Relaxed crystal structures

LaPd4In2 (I4/mmm), relaxed in r2SCAN:
{"group": "I4/mmm", "cell": {"a": 6.85, "c": 5.748}, "sites": [["La", "2a", 0, 0, 0], ["Pd", "8h", 0.2987, 0.2987, 0], ["In", "4d", 0, 0.5, 0.25]]}

Zr2Pd2Au (I4/mmm), relaxed in r2SCAN:
{"group": "I4/mmm", "cell": {"a": 3.5, "c": 14.98}, "sites": [["Au", "2a", 0, 0, 0], ["Zr", "4e", 0, 0, 0.3867], ["Pd", "4e", 0, 0, 0.1978]]}

Sr3Pd3Cd (Cmcm), relaxed in r2SCAN:
{"group": "Cmcm", "cell": {"a": 4.529, "b": 11.108, "c": 14.548}, "sites": [["Sr", "4c", 0, 0.0124, 0.25], ["Sr", "8f", 0, 0.2915, 0.1048], ["Pd", "4c", 0, 0.7115, 0.25], ["Pd", "8f", 0, 0.4194, 0.5888], ["Cd", "4a", 0, 0, 0]]}
